Relaxed structures: C2/m NbAs2(20-1) on P-4m2 Si3Ge(210) [diamond structure (310)]

4 cells of NbAs2(20-1) on 2 of Si3Ge(210), with [1-32] along [1-20]; the film is strained by +2.9% and −1.0% in the plane and −0.2% along its normal. The learned potential PET-MAD placed the film on the substrate, for up to three pairs of terminations. DFT then relaxed up to 6 Å on each side of the interface, with the rest of the substrate held and the rest of the film rigid, and the same atoms of each slab alone.

The interface (48 As, 26 Ge, 12 H, 24 Nb and 78 Si atoms), relaxed in r2SCAN+rVV10:
188
Lattice="0 8.6493 0 -10.9919 0 0 0 0 50.4" pbc="T T F"
H -8.513 3.709 6.939
H -3.017 3.709 6.939
H -6.966 5.462 7.371
H -1.47 5.462 7.371
H -10.45 6.645 7.825
H -4.954 6.645 7.825
H -9.943 2.549 7.909
H -4.447 2.549 7.909
H -6.067 0.759 8.02
H -0.571 0.759 8.02
Si -7.999 4.6 8.008
Si -2.503 4.6 8.008
H -7.453 8.232 8.71
H -1.957 8.232 8.71
Ge -10.886 1.829 8.863
Ge -5.39 1.829 8.863
Si -9.601 6.06 8.904
Si -4.105 6.06 8.904
Si -6.899 3.449 9.737
Si -1.403 3.449 9.737
Si -8.303 7.753 9.832
Si -2.807 7.753 9.832
Si -9.597 0.883 10.624
Si -4.101 0.883 10.624
Ge -5.496 5.164 10.617
Ge 0 5.164 10.617
Si -8.243 2.6 11.476
Si -2.747 2.6 11.476
Si -6.894 6.901 11.499
Si -1.398 6.901 11.499
Ge -5.507 0.002 12.345
Ge -0.011 0.002 12.345
Si -9.581 4.33 12.35
Si -4.085 4.33 12.35
Si -6.907 1.734 13.211
Si -1.411 1.734 13.211
Si -8.24 6.053 13.224
Si -2.744 6.053 13.224
Ge -5.496 3.46 14.079
Ge 0 3.46 14.079
Si -9.591 7.784 14.079
Si -4.095 7.784 14.079
Si -8.244 0.865 14.944
Si -2.748 0.865 14.944
Si -6.897 5.19 14.944
Si -1.401 5.19 14.944
Si -9.591 2.595 15.809
Si -4.095 2.595 15.809
Ge -5.496 6.919 15.809
Ge 0 6.919 15.809
Si -6.897 0 16.674
Si -1.401 0 16.674
Si -8.244 4.325 16.674
Si -2.748 4.325 16.674
Ge -5.496 1.73 17.538
Ge 0 1.73 17.538
Si -9.591 6.054 17.538
Si -4.095 6.054 17.538
Si -6.897 3.46 18.403
Si -1.401 3.46 18.403
Si -8.244 7.784 18.403
Si -2.748 7.784 18.403
Si -9.591 0.865 19.268
Si -4.095 0.865 19.268
Ge -5.496 5.19 19.268
Ge 0 5.19 19.268
Si -8.244 2.595 20.133
Si -2.748 2.595 20.133
Si -6.897 6.919 20.133
Si -1.401 6.919 20.133
Ge -5.496 0 20.998
Ge 0 0 20.998
Si -9.591 4.325 20.998
Si -4.095 4.325 20.998
Si -6.897 1.73 21.863
Si -1.401 1.73 21.863
Si -8.244 6.054 21.863
Si -2.748 6.054 21.863
Ge -5.496 3.46 22.728
Ge 0 3.46 22.728
Si -9.591 7.784 22.728
Si -4.095 7.784 22.728
Si -8.244 0.865 23.593
Si -2.748 0.865 23.593
Si -6.897 5.19 23.593
Si -1.401 5.19 23.593
Si -9.591 2.595 24.458
Si -4.095 2.595 24.458
Ge -5.496 6.919 24.458
Ge 0 6.919 24.458
Si -8.313 4.384 25.26
Si -2.786 4.358 25.312
Si -6.914 8.634 25.336
Si -1.398 8.611 25.332
Ge -5.519 1.729 26.187
Ge -0.058 1.758 26.16
Si -4.163 6.035 26.257
Si -9.619 6.09 26.262
Si -6.954 3.568 26.931
Si -1.394 3.559 27.014
Si -2.641 7.612 27.095
Si -8.222 7.795 27.121
Si -3.937 0.746 27.748
Si -9.591 0.909 27.825
Ge -5.728 5.341 27.994
Ge -10.938 5.182 28.094
Si -2.864 2.629 28.56
Si -8.31 2.697 28.61
Si -1.389 6.856 29.054
Si -7.136 7.012 29.113
Si -4.775 3.709 29.419
Ge -5.318 8.51 29.447
Ge -0.05 0.148 29.525
Si -6.383 1.986 29.662
Si -9.466 4.345 29.931
Si -1.363 2.038 30.214
As -1.708 5.924 31.446
As -7.705 5.097 31.639
As -10.034 8.087 31.612
As -10.465 2.954 31.662
As -4.457 3.77 31.717
As -4.967 7.369 31.697
As -7.259 1.662 31.778
As -2.312 0.734 31.889
Nb -7.503 7.641 32.335
Nb -10.225 5.5 32.406
Nb -4.774 1.189 32.501
Nb -1.964 3.341 32.518
Nb -3.669 5.613 33.425
Nb -9.225 1.239 33.473
Nb -0.948 7.725 33.478
Nb -6.441 3.432 33.552
As -0.762 1.668 34.123
As -8.999 3.873 34.074
As -6.255 6.046 34.051
As -3.514 8.174 34.135
As -1.133 5.13 34.306
As -9.375 7.258 34.309
As -6.661 0.774 34.357
As -3.881 2.989 34.381
As -9.044 1.013 36.219
As -6.296 3.178 36.239
As -3.536 5.333 36.203
As -0.789 7.498 36.218
As -3.924 0.094 36.44
As -1.177 2.256 36.44
As -9.42 4.419 36.44
As -6.672 6.581 36.44
Nb -6.481 0.545 37.035
Nb -3.733 2.708 37.035
Nb -0.985 4.87 37.035
Nb -9.229 7.032 37.035
Nb -10.926 0.608 38.143
Nb -8.178 2.771 38.143
Nb -5.43 4.933 38.143
Nb -2.682 7.095 38.143
As -2.491 1.062 38.738
As -10.735 3.224 38.738
As -7.987 5.387 38.738
As -5.239 7.549 38.738
As -8.362 0.13 38.952
As -5.614 2.292 38.952
As -2.866 4.454 38.952
As -0.118 6.617 38.952
As -10.802 0.415 40.852
As -8.054 2.577 40.852
As -5.306 4.74 40.852
As -2.558 6.902 40.852
As -2.908 1.623 41.073
As -0.16 3.786 41.073
As -8.404 5.948 41.073
As -5.656 8.11 41.073
Nb -5.469 2.074 41.652
Nb -2.721 4.237 41.652
Nb -10.965 6.399 41.652
Nb -8.217 8.561 41.652
Nb -1.697 0.004 42.754
Nb -9.941 2.166 42.754
Nb -7.193 4.329 42.754
Nb -4.445 6.491 42.754
As -4.23 0.399 43.357
As -1.482 2.561 43.357
As -9.726 4.723 43.357
As -6.978 6.886 43.357
As -7.415 1.747 43.501
As -4.667 3.91 43.501
As -1.919 6.072 43.501
As -10.163 8.234 43.501

The strained slab of C2/m NbAs2(20-1) alone (48 As and 24 Nb atoms), relaxed in r2SCAN+rVV10:
72
Lattice="0 8.6493 0 -10.9919 0 0 0 0 25.6" pbc="T T F"
As -7.347 1.646 6.843
As -4.599 3.808 6.843
As -1.851 5.97 6.843
As -10.095 8.133 6.843
As -2.295 0.785 6.976
As -10.538 2.947 6.976
As -7.79 5.11 6.976
As -5.042 7.272 6.976
Nb -4.802 1.198 7.617
Nb -2.054 3.36 7.617
Nb -10.297 5.523 7.617
Nb -7.55 7.685 7.617
Nb -9.26 1.26 8.725
Nb -6.512 3.423 8.725
Nb -3.764 5.585 8.725
Nb -1.016 7.747 8.725
As -0.806 1.74 9.272
As -9.05 3.902 9.272
As -6.302 6.064 9.272
As -3.554 8.227 9.272
As -6.699 0.79 9.506
As -3.951 2.953 9.506
As -1.203 5.115 9.506
As -9.447 7.277 9.506
As -9.104 1.039 11.436
As -6.356 3.201 11.436
As -3.608 5.364 11.436
As -0.86 7.526 11.436
As -3.99 0.117 11.65
As -1.242 2.279 11.65
As -9.486 4.441 11.65
As -6.738 6.604 11.65
Nb -6.546 0.568 12.245
Nb -3.798 2.731 12.245
Nb -1.05 4.893 12.245
Nb -9.294 7.055 12.245
Nb 0.001 0.631 13.353
Nb -8.243 2.794 13.353
Nb -5.495 4.956 13.353
Nb -2.747 7.118 13.353
As -2.556 1.085 13.948
As -10.8 3.248 13.948
As -8.052 5.41 13.948
As -5.304 7.572 13.948
As -8.427 0.152 14.162
As -5.679 2.315 14.162
As -2.931 4.477 14.162
As -0.183 6.64 14.162
As -10.867 0.438 16.062
As -8.119 2.6 16.062
As -5.371 4.763 16.062
As -2.623 6.925 16.062
As -2.973 1.646 16.283
As -0.225 3.809 16.283
As -8.469 5.971 16.283
As -5.721 8.133 16.283
Nb -5.534 2.097 16.862
Nb -2.786 4.26 16.862
Nb -0.038 6.422 16.862
Nb -8.282 8.584 16.862
Nb -1.762 0.027 17.964
Nb -10.006 2.189 17.964
Nb -7.258 4.352 17.964
Nb -4.51 6.514 17.964
As -4.295 0.422 18.567
As -1.547 2.584 18.567
As -9.791 4.747 18.567
As -7.043 6.909 18.567
As -7.48 1.77 18.712
As -4.732 3.933 18.712
As -1.984 6.095 18.712
As -10.228 8.257 18.712
